Relaxed point defects in CoNiSi2 (P21)

Each is one defect in a periodic cell, named by the atoms that it adds and removes. Nearby atoms may have rearranged, and its site needn't be the most stable one. Unless it was free, the lattice is the bulk crystal's, which may come from another functional.

Sb in place of one Co atom (Co17Ni18SbSi36), relaxed in r2SCAN:
72
Lattice="0.0072 -8.8316 -4.4111 -4.4335 0 8.8216 -8.8384 4.4158 -0.0012" pbc="T T T"
Si -1.523 -8.154 -4.047
Co -5.086 -5.945 -3.957
Si -8.127 -2.867 -2.871
Si -3.734 -7.29 -2.667
Ni -7.284 -5.12 -2.605
Ni -2.852 -5.078 -2.625
Ni -1.516 -7.292 -1.81
Si -5.095 -5.094 -1.763
Si -0.652 -5.107 -1.782
Ni -1.543 -2.875 -1.772
Ni -6.021 -2.851 -1.747
Co -3.674 -3.771 -0.473
Co -8.189 0.704 -0.465
Co -3.741 0.673 -0.484
Si -7.258 -6.182 -0.394
Si -2.892 -5.962 -0.437
Si -2.891 -1.528 -0.433
Si -7.167 -1.237 -0.434
Sb -8.142 -3.69 -0.344
Co -5.096 -5.977 0.448
Si -1.498 -3.757 0.405
Co -0.67 -1.56 0.442
Co -5.062 -1.537 0.44
Si -5.902 0.718 0.413
Si -5.659 -3.765 0.535
Si -10.609 -3.699 0.482
Co -9.451 -1.623 0.452
Ni -2.863 -5.072 1.746
Ni -7.289 -5.029 1.746
Ni -2.885 -0.644 1.738
Si -3.8 -7.306 1.774
Si -3.708 -2.864 1.785
Ni -7.269 -0.635 1.802
Si -8.175 1.505 1.771
Si -8.216 -2.731 2.115
Si -9.595 3.66 2.529
Ni -6.007 -7.266 2.621
Si -9.521 -5.08 2.643
Si -9.542 -0.658 2.646
Si -5.081 -0.698 2.631
Ni -5.939 1.504 2.592
Si -5.085 -5.109 2.656
Ni -10.449 -2.86 2.659
Ni -5.954 -2.869 2.66
Ni -10.405 1.53 2.652
Co -12.604 -3.774 3.896
Co -3.791 0.665 3.923
Si -7.335 -5.941 4
Co -8.179 -3.786 4.041
Co -3.746 -3.752 3.952
Si -11.749 -1.499 3.962
Si -2.924 -1.529 4
Co -8.197 0.618 3.981
Si -7.299 -1.53 4.058
Co -5.12 -5.946 4.834
Si -10.382 -3.756 4.84
Si -5.938 -3.741 4.836
Si -5.93 0.645 4.819
Si -10.361 0.674 4.832
Co -9.512 2.97 4.825
Co -9.514 -1.569 4.859
Co -5.101 -1.555 4.867
Si -8.185 -2.884 6.206
Ni -11.705 -0.665 6.156
Ni -7.28 -0.641 6.189
Si -12.607 1.517 6.165
Si -8.213 1.545 6.178
Ni -11.741 3.703 6.214
Si -9.481 -0.676 7.013
Si -5.112 -0.7 7.046
Ni -10.409 1.552 7.033
Si -11.743 2.882 8.415

Sb in place of one Ni atom (Co18Ni17SbSi36), relaxed in r2SCAN:
72
Lattice="0.0072 -8.8316 -4.4111 -4.4335 0 8.8216 -8.8384 4.4158 -0.0012" pbc="T T T"
Si -1.526 -8.157 -4.016
Co -5.095 -5.965 -3.959
Ni -2.935 -5.061 -2.676
Si -8.296 -3.155 -2.677
Si -3.765 -7.311 -2.644
Ni -7.251 -5.143 -2.647
Ni -1.584 -7.302 -1.778
Si -5.102 -5.095 -1.765
Ni -6.004 -2.842 -1.764
Ni -1.58 -2.823 -1.771
Si -0.965 -5.058 -1.643
Co -8.147 -3.776 -0.454
Co -3.736 -3.76 -0.477
Co -8.169 0.611 -0.523
Si -7.296 -5.953 -0.404
Si -2.943 -5.971 -0.41
Si -2.872 -1.531 -0.382
Co -3.7 0.693 -0.437
Si -7.301 -1.65 -0.178
Si -5.903 -3.76 0.413
Si -10.342 -3.736 0.393
Si -1.514 -3.707 0.425
Co -5.08 -1.546 0.449
Si -5.924 0.665 0.395
Co -5.092 -5.96 0.466
Co -9.526 -1.546 0.473
Co -0.651 -1.539 0.459
Si -3.757 -7.315 1.738
Ni -2.881 -5.036 1.727
Si -8.17 1.51 1.747
Ni -7.259 -5.066 1.78
Si -8.181 -2.912 1.803
Si -3.771 -2.883 1.77
Ni -2.863 -0.663 1.775
Ni -7.279 -0.633 1.814
Ni -5.964 -7.249 2.647
Ni -10.354 -2.909 2.603
Ni -5.97 -2.861 2.642
Si -9.519 -0.678 2.629
Si -5.083 -0.672 2.636
Ni -5.984 1.545 2.622
Ni -10.419 1.569 2.605
Si -9.478 -5.11 2.656
Si -5.088 -5.065 2.655
Si -9.521 3.701 2.661
Si -11.784 -1.615 3.765
Co -12.587 -3.774 3.931
Co -8.146 0.652 3.938
Co -3.752 0.662 3.947
Si -7.317 -5.933 4.003
Co -8.165 -3.75 3.974
Co -3.716 -3.756 4.035
Si -7.339 -1.544 4.002
Si -2.91 -1.514 4.002
Si -10.247 0.787 4.726
Si -10.372 -3.741 4.816
Si -5.942 -3.723 4.834
Co -5.127 -1.515 4.833
Si -5.936 0.697 4.805
Co -5.05 -5.955 4.919
Co -9.598 -1.52 4.862
Co -9.487 2.892 4.877
Si -8.209 -2.87 6.162
Si -3.827 -2.653 6.238
Sb -11.781 -0.68 6.182
Ni -7.244 -0.642 6.16
Si -8.137 1.545 6.179
Ni -11.669 3.804 6.18
Si -5.108 -0.635 7.047
Ni -10.363 1.523 7.037
Si -9.302 -0.714 7.099
Si -11.733 2.866 8.398

Sb in place of one Si atom (Co18Ni18SbSi35), relaxed in r2SCAN:
72
Lattice="0.0072 -8.8316 -4.4111 -4.4335 0 8.8216 -8.8384 4.4158 -0.0012" pbc="T T T"
Si -1.526 -8.151 -3.997
Co -5.068 -6.046 -3.959
Si -3.75 -7.319 -2.637
Ni -7.336 -5.141 -2.582
Ni -2.866 -5.059 -2.646
Si -8.226 -2.88 -2.586
Ni -1.587 -7.272 -1.762
Si -0.675 -5.096 -1.778
Ni -1.533 -2.855 -1.755
Si -5.072 -5.155 -1.716
Ni -5.964 -2.835 -1.686
Co -8.172 -3.772 -0.457
Co -3.745 -3.754 -0.469
Co -8.177 0.631 -0.469
Co -3.741 0.649 -0.467
Si -7.319 -5.963 -0.393
Si -2.903 -5.943 -0.404
Si -7.329 -1.531 -0.404
Si -2.898 -1.527 -0.398
Si -7.382 2.824 -0.419
Si -10.358 -3.748 0.392
Si -5.924 -3.742 0.423
Si -1.517 -3.743 0.407
Co -9.503 -1.546 0.445
Si -5.941 0.659 0.4
Co -5.087 -5.973 0.477
Co -0.683 -1.558 0.47
Co -5.082 -1.546 0.469
Si -3.77 -7.312 1.761
Ni -7.263 -5.077 1.757
Ni -2.872 -5.053 1.758
Si -8.156 -2.885 1.752
Si -3.757 -2.884 1.767
Ni -7.276 -0.653 1.763
Ni -2.864 -0.652 1.775
Si -8.192 1.499 1.765
Ni -10.417 -2.805 2.535
Ni -5.994 -7.273 2.636
Si -9.456 -5.125 2.579
Si -5.098 -5.09 2.643
Ni -5.972 -2.848 2.636
Si -9.507 -0.664 2.621
Si -5.09 -0.68 2.642
Ni -5.995 1.539 2.642
Ni -10.419 1.556 2.636
Si -9.536 3.73 2.649
Co -8.081 -3.762 3.907
Co -12.673 -3.747 3.935
Co -3.761 -3.738 3.945
Co -8.167 0.66 3.94
Co -3.758 0.654 3.947
Si -7.318 -5.96 4.006
Si -11.778 -1.47 3.963
Si -7.306 -1.512 3.997
Si -2.913 -1.524 4.009
Sb -10.362 -3.732 4.816
Si -5.924 -3.736 4.825
Si -10.369 0.695 4.816
Si -5.938 0.676 4.816
Co -5.095 -5.963 4.876
Co -9.466 -1.458 4.883
Co -5.09 -1.548 4.88
Co -9.518 2.851 4.858
Si -8.109 -2.84 6.208
Ni -11.704 -0.661 6.17
Ni -7.271 -0.638 6.188
Si -12.592 1.523 6.177
Si -8.177 1.517 6.174
Ni -11.693 3.765 6.196
Si -5.1 -0.683 7.047
Si -9.519 -0.666 7.062
Ni -10.411 1.564 7.051
